Relaxed crystal structures

Ra4SrAu2O8 (I4/mmm), relaxed in r2SCAN:
{"group": "I4/mmm", "cell": {"a": 8.689, "c": 7.247}, "sites": [["Ra", "8h", 0.2778, 0.2778, 0], ["Sr", "2a", 0, 0, 0], ["Au", "4d", 0, 0.5, 0.25], ["O", "16n", 0, 0.2639, 0.2268]]}

BaSr4Au2O8 (I4/mmm), relaxed in r2SCAN:
{"group": "I4/mmm", "cell": {"a": 8.436, "c": 6.583}, "sites": [["Ba", "2a", 0, 0, 0], ["Sr", "8h", 0.2784, 0.2784, 0], ["Au", "4d", 0, 0.5, 0.25], ["O", "16n", 0, 0.2601, 0.2433]]}

Ba4CaAu2O8 (I4/mmm), relaxed in r2SCAN:
{"group": "I4/mmm", "cell": {"a": 8.474, "c": 6.978}, "sites": [["Ba", "8h", 0.2773, 0.2773, 0], ["Ca", "2a", 0, 0, 0], ["Au", "4d", 0, 0.5, 0.25], ["O", "16n", 0, 0.2586, 0.2279]]}

Sr4CaAu2O8 (I4/mmm), relaxed in r2SCAN:
{"group": "I4/mmm", "cell": {"a": 8.223, "c": 6.492}, "sites": [["Sr", "8h", 0.2766, 0.2766, 0], ["Ca", "2a", 0, 0, 0], ["Au", "4d", 0, 0.5, 0.25], ["O", "16n", 0, 0.2532, 0.2351]]}

Ba5Au2O8 (I4/mmm), relaxed in r2SCAN:
{"group": "I4/mmm", "cell": {"a": 8.665, "c": 7.012}, "sites": [["Ba", "8h", 0.2776, 0.2776, 0], ["Ba", "2a", 0, 0, 0], ["Au", "4d", 0, 0.5, 0.25], ["O", "16n", 0, 0.2645, 0.2353]]}

SrCa4Au2O8 (I4/mmm), relaxed in r2SCAN:
{"group": "I4/mmm", "cell": {"a": 8.118, "c": 6.191}, "sites": [["Ca", "8h", 0.2837, 0.2837, 0], ["Sr", "2a", 0, 0, 0], ["Au", "4d", 0, 0.5, 0.25], ["O", "16n", 0, 0.2526, 0.2471]]}
